Relaxed surfaces of SbPb2ScO6 (Pa-3)

Miller indices refer to the conventional cell with roughly a = 8.1 Å. A slab's termination, or an adsorbate's site, needn't be the most stable one. Unless it was free, the lattice is the bulk crystal's, which may come from another functional.

A (100) slab (48 O, 16 Pb, 8 Sb and 8 Sc atoms), relaxed in r2SCAN with the first 40 atoms held:
80
Lattice="8.1383 0 0 0 8.1383 0 0 0 29.3986" pbc="T T F"
Pb 6.267 1.872 11.519
Pb 5.941 5.941 11.519
O 4.024 0.094 11.626
O 0.045 4.163 11.626
O 8.094 0.094 11.738
O 4.114 4.163 11.738
Pb 2.197 1.872 11.845
Pb 1.872 5.941 11.845
O 1.978 0.045 13.623
O 2.091 4.114 13.623
Sb 0 0 13.717
Sc 4.069 0 13.717
O 3.975 2.091 13.672
Sc 0 4.069 13.717
Sb 4.069 4.069 13.717
O 0.094 6.16 13.672
O 8.044 1.978 13.761
O 6.047 4.024 13.81
O 4.163 6.047 13.761
O 6.16 8.094 13.81
Pb 6.267 2.197 15.588
Pb 5.941 6.267 15.588
O 4.024 3.975 15.695
O 0.045 8.044 15.695
O 8.094 3.975 15.807
O 4.114 8.044 15.807
Pb 2.197 2.197 15.914
Pb 1.872 6.267 15.914
O 3.975 1.978 17.741
O 1.978 4.024 17.692
O 0.094 6.047 17.741
O 2.091 8.094 17.692
Sc 0 0 17.786
Sb 4.069 0 17.786
O 8.044 2.091 17.83
Sb 0 4.069 17.786
Sc 4.069 4.069 17.786
O 4.163 6.16 17.83
O 6.047 0.045 17.88
O 6.16 4.114 17.88
Pb 6.318 2.58 7.503
Pb 5.89 6.649 7.503
O 4.337 3.661 7.616
O 7.87 7.73 7.616
O 4.28 0.206 7.693
Pb 2.624 2.193 7.705
O 7.927 4.275 7.693
Pb 1.445 6.262 7.705
O 1.996 4 9.423
O 2.073 8.069 9.423
Sb 4.042 0.012 9.645
Sc 8.12 0.043 9.616
O 7.969 2.11 9.576
Sb 0.027 4.081 9.645
Sc 4.088 4.112 9.616
O 4.239 6.179 9.576
O 3.859 1.986 9.74
O 0.21 6.055 9.74
O 6.036 0.003 9.797
O 6.171 4.073 9.797
Pb 6.201 1.975 19.56
Pb 6.006 6.044 19.56
O 4.14 0.012 19.81
O 7.966 0.039 19.847
O 4.242 4.109 19.847
O 8.068 4.081 19.81
Pb 2.047 2.034 20.286
Pb 2.022 6.103 20.286
O 1.941 0.01 21.745
O 2.128 4.079 21.745
Sc 4.215 0.008 21.788
Sb 8.077 0.003 21.759
Sb 4.131 4.072 21.759
Sc 7.992 4.077 21.788
O 0.082 1.973 21.866
O 3.969 2.113 21.88
O 3.987 6.042 21.866
O 0.1 6.182 21.88
O 6.187 0.013 22.131
O 6.02 4.082 22.131

A (110) slab (48 O, 16 Pb, 8 Sb and 8 Sc atoms), relaxed in r2SCAN with the first 32 atoms held:
80
Lattice="8.1383 0 0 0 11.5093 0 0 0 26.4624" pbc="T T F"
Pb 5.941 0 11.562
O 2.091 2.912 11.695
Sc 0 2.877 11.793
Sb 4.069 2.877 11.793
Pb 6.267 5.985 11.793
O 6.047 8.534 11.827
Sc 0 8.632 11.793
Sb 4.069 8.632 11.793
O 2.091 8.73 11.758
Pb 1.872 11.279 11.793
O 6.047 2.843 11.89
Pb 2.197 5.755 12.023
O 4.024 7.167 13.125
O 3.975 4.308 13.16
O 8.094 7.087 13.205
O 4.163 9.999 13.223
O 0.094 10.142 13.239
O 4.024 1.545 13.258
O 8.094 1.465 13.337
O 8.044 4.324 13.303
Pb 6.267 2.877 14.44
O 1.978 0.098 14.635
O 1.978 5.789 14.572
Sb 0 0 14.67
Sc 4.069 0 14.67
Pb 2.197 2.647 14.67
Sb 0 5.755 14.67
Sc 4.069 5.755 14.67
Pb 5.941 8.862 14.67
O 6.16 11.411 14.705
O 6.16 5.72 14.768
Pb 1.872 8.632 14.9
O 0.021 7.027 7.445
O 0.002 1.29 7.454
O 0 9.764 7.826
O 0.008 4.011 7.855
Pb 6.461 2.589 8.348
Pb 6.447 8.279 8.306
Pb 1.681 8.294 8.425
Pb 1.665 2.62 8.58
O 2.035 5.779 8.82
O 6.103 5.829 8.811
Sb 8.11 11.411 8.828
O 2.007 0.005 8.891
O 6.075 0.008 8.868
Sb 0.007 5.661 8.878
Sc 4.068 5.72 9.229
Sc 4.006 11.489 9.169
O 8.069 1.715 9.981
O 8.102 7.496 9.973
O 4.149 1.418 10.442
O 4.129 4.234 10.383
O 4.045 7.263 10.383
O 4.147 10.088 10.465
O 8.08 4.703 10.57
O 8.101 10.459 10.556
O 4.01 3.929 15.893
O 4.032 9.682 15.907
O 0.08 7.214 16.021
O 0.078 10.053 15.997
O 8.114 1.369 16.08
O 0.06 4.398 16.079
O 4.033 1.136 16.489
O 4 6.917 16.482
Sc 8.137 2.912 17.234
Sc 8.075 8.652 17.293
O 6.104 2.853 17.642
Sb 4.076 2.971 17.584
O 2.006 8.624 17.595
O 6.076 8.627 17.571
Sb 4.041 8.73 17.635
O 2.034 2.803 17.652
Pb 5.734 6.012 17.883
Pb 5.75 0.338 18.037
Pb 2.392 6.043 18.114
Pb 2.378 0.353 18.157
O 4.077 4.621 18.607
O 4.069 10.378 18.636
O 4.09 1.605 19.017
O 4.071 7.342 19.009

A (201) slab (72 O, 24 Pb, 12 Sb and 12 Sc atoms), relaxed in r2SCAN with the first 48 atoms held:
120
Lattice="8.1383 0 0 0 18.1977 0 0 0 25.8482" pbc="T T F"
Pb 5.941 9.936 10.886
Pb 5.941 1.128 11.031
O 3.975 14.528 11.039
O 8.044 5.389 11.119
O 3.975 5.53 11.09
Pb 1.872 9.79 11.177
O 8.044 14.589 11.169
Pb 1.872 0.983 11.323
O 0.045 2.671 11.922
O 1.978 16.38 11.91
O 4.114 2.621 12.023
Sc 0 7.279 12.014
Sb 4.069 7.279 12.014
O 2.091 7.361 11.95
O 4.024 11.938 12.006
Sb 0 16.378 12.014
Sc 4.069 16.378 12.014
O 6.047 7.197 12.078
O 8.094 11.887 12.106
O 6.16 16.376 12.118
Pb 6.267 13.575 12.706
Pb 6.267 4.768 12.851
O 4.163 9.029 12.939
O 0.094 9.169 12.909
O 0.094 18.167 12.859
O 4.163 0.03 12.989
Pb 2.197 13.43 12.997
Pb 2.197 4.622 13.143
O 2.091 1.822 13.73
O 4.024 6.31 13.742
Sc 0 1.82 13.834
Sb 4.069 1.82 13.834
O 8.094 6.26 13.842
Sb 0 10.919 13.834
Sc 4.069 10.919 13.834
O 1.978 11.001 13.77
O 0.045 15.577 13.826
O 6.047 1.818 13.938
O 6.16 10.837 13.898
O 4.114 15.527 13.926
Pb 5.941 17.215 14.525
O 3.975 3.609 14.679
Pb 5.941 8.407 14.671
O 3.975 12.809 14.729
O 8.044 3.67 14.809
O 8.044 12.668 14.759
Pb 1.872 17.069 14.817
Pb 1.872 8.262 14.962
O 8.134 7.39 7.504
Pb 1.822 12.263 7.734
O 3.951 16.384 7.671
Pb 2.253 2.947 7.77
O 2.014 0.064 8.17
O 2.033 9.149 8.212
O 6.008 18.176 8.238
O 3.654 4.637 8.353
Sb 0.02 9.064 8.417
O 6.131 9.075 8.379
O 0.428 13.825 8.411
O 0.135 4.638 8.501
Pb 6.594 6.105 8.531
O 3.931 13.62 8.462
Sb 4.005 18.132 8.472
Sc 8.05 0.118 8.594
Sc 4.041 9.216 8.561
Pb 5.575 15.198 8.649
O 0.061 10.961 8.827
O 3.983 1.848 8.905
O 0.01 1.897 9.273
Pb 2.157 6.077 9.253
O 4.16 10.921 9.395
Pb 1.949 15.414 9.351
O 1.967 3.575 10.112
O 2.072 12.542 10.116
Sc 8.066 12.824 10.121
O 6.151 3.593 10.239
Sb 8.117 3.635 10.205
Sc 4.141 3.733 10.156
O 0.014 8.438 10.243
Sb 4.05 12.726 10.204
O 0.008 17.223 10.186
O 4.11 8.242 10.258
O 6.024 12.75 10.311
O 4.118 17.534 10.28
O 1.955 5.447 15.537
O 0.049 0.664 15.568
Sb 8.119 5.471 15.644
O 4.083 9.759 15.606
O 0.041 9.956 15.59
O 2.082 14.604 15.609
Sb 4.048 14.563 15.643
O 4.077 0.974 15.662
Sc 3.997 5.374 15.727
O 6.141 5.656 15.732
Sc 0.072 14.465 15.693
O 6.037 14.623 15.736
Pb 6.018 2.784 16.497
O 0.091 7.277 16.454
Pb 6.226 12.12 16.595
O 4.079 16.301 16.575
O 8.052 16.35 16.943
O 4.13 7.237 17.022
Pb 1.506 3 17.199
Sc 8.11 8.981 17.288
Pb 2.524 12.093 17.317
O 4.204 13.56 17.347
Sc 3.981 18.08 17.254
Sb 8.075 0.065 17.376
O 4.498 4.373 17.437
O 8 4.578 17.386
Sb 4.089 9.134 17.431
O 2.062 9.123 17.469
O 7.723 13.561 17.495
O 1.938 0.021 17.61
O 6.102 9.049 17.636
O 6.083 18.133 17.678
Pb 5.891 5.934 18.115
Pb 6.322 15.25 18.078
O 8.02 1.814 18.178
O 4.065 10.808 18.344

A (111) slab (72 O, 24 Pb, 12 Sb and 12 Sc atoms), relaxed in r2SCAN with the first 44 atoms held:
120
Lattice="11.5093 0 0 5.7546 9.9673 0 0 0 28.9959" pbc="T T F"
Sc 0 0 12.149
Sc 5.755 0 12.149
Sc 2.877 4.984 12.149
Sc 8.632 4.984 12.149
Pb 8.402 1.528 13.229
Pb 2.877 1.927 13.229
Pb 5.985 6.512 13.229
O 12.94 4.035 13.327
O 10.177 4.132 13.276
O 8.534 6.711 13.327
O 14.352 6.747 13.276
O 9.999 9.055 13.276
O 13.054 9.188 13.327
O 5.853 1.687 13.384
O 11.544 1.651 13.436
O 4.289 4.055 13.384
O 7.122 4.225 13.384
O 7.167 9.112 13.436
O 15.817 9.172 13.436
Pb 11.509 6.645 13.605
Sb 5.755 3.322 14.498
Sb 11.509 3.322 14.498
Sb 8.632 8.306 14.498
Sb 14.387 8.306 14.498
Pb 0 0 15.391
O 4.387 2.42 15.612
O 7.22 2.59 15.612
O 5.657 4.958 15.612
O 11.474 4.994 15.56
O 12.956 7.44 15.56
O 10.097 7.5 15.56
O 12.842 2.513 15.72
O 10.079 2.61 15.669
O 15.719 7.424 15.669
O 7.265 7.557 15.72
O 8.73 9.901 15.669
O 14.421 9.865 15.72
Pb 5.524 0.133 15.767
Pb 8.632 4.718 15.767
Pb 3.108 5.117 15.767
Sc 2.877 1.661 16.847
Sc 8.632 1.661 16.847
Sc 5.755 6.645 16.847
Sc 11.509 6.645 16.847
Sc 5.893 3.293 7.899
Sc 14.524 8.276 7.957
O 1.738 2.278 8.398
O 10.379 7.254 8.374
Pb 11.021 9.442 8.41
O 7.46 2.496 8.514
Pb 13.876 4.508 8.496
Pb 8.847 5.559 8.536
O 4.642 7.506 8.462
O 8.66 0.044 8.643
Pb 11.698 0.599 8.579
O 5.813 5.009 8.642
O 4.476 2.315 8.671
O 13.108 7.253 8.675
O 10.293 2.291 8.97
O 11.773 4.859 9.021
O 7.445 7.237 8.992
O 8.945 9.847 9.003
Sb 8.656 1.626 9.818
Sb 2.978 1.655 9.799
Sb 5.767 6.619 9.798
Sb 11.587 6.644 9.826
O 11.364 8.521 10.542
O 2.713 3.484 10.623
O 1.322 0.918 10.721
O 9.886 5.925 10.675
O 4.193 5.978 10.845
Pb 8.494 8.326 10.826
O 7.112 1.043 10.943
Pb 11.326 3.345 10.857
O 8.558 3.284 10.954
O 5.753 8.22 10.997
Pb 5.975 3.242 11.126
O 6.914 5.692 11.149
O 9.845 0.772 11.155
O 12.798 6.143 11.248
Pb 14.528 8.091 11.241
O 4.177 1.211 11.269
O 2.73 3.609 17.744
O 11.363 8.623 17.715
Pb 11.525 3.028 17.773
Pb 8.522 8.071 17.772
O 8.859 3.478 17.87
O 10.214 0.858 17.989
O 7.239 5.723 17.992
O 9.937 6.014 18.072
O 5.989 8.326 18.074
O 1.425 0.985 18.201
O 4.282 5.911 18.182
Pb 14.442 8.526 18.177
O 7.255 0.964 18.311
O 4.307 1.053 18.324
Pb 5.831 3.495 18.283
O 12.861 6.018 18.403
Sb 2.848 4.909 19.19
Sb 8.673 4.968 19.184
Sb 11.483 9.886 19.188
Sb 5.791 9.966 19.212
O 7.312 3.836 20.048
O 4.288 3.854 20.019
O 12.906 8.835 20.023
O 15.847 8.937 20.048
Pb 5.214 6.889 20.32
O 10.151 8.943 20.311
O 13.087 3.932 20.362
O 10.043 4.227 20.383
O 11.322 1.479 20.494
Pb 3.509 1.83 20.464
Pb 8.043 1.76 20.471
O 14.462 6.335 20.542
O 8.402 6.444 20.451
Pb 12.228 6.818 20.544
O 7.095 9.169 20.491
O 5.792 1.333 20.561
Sc 11.476 3.239 21.068
Sc 8.59 8.197 21.065
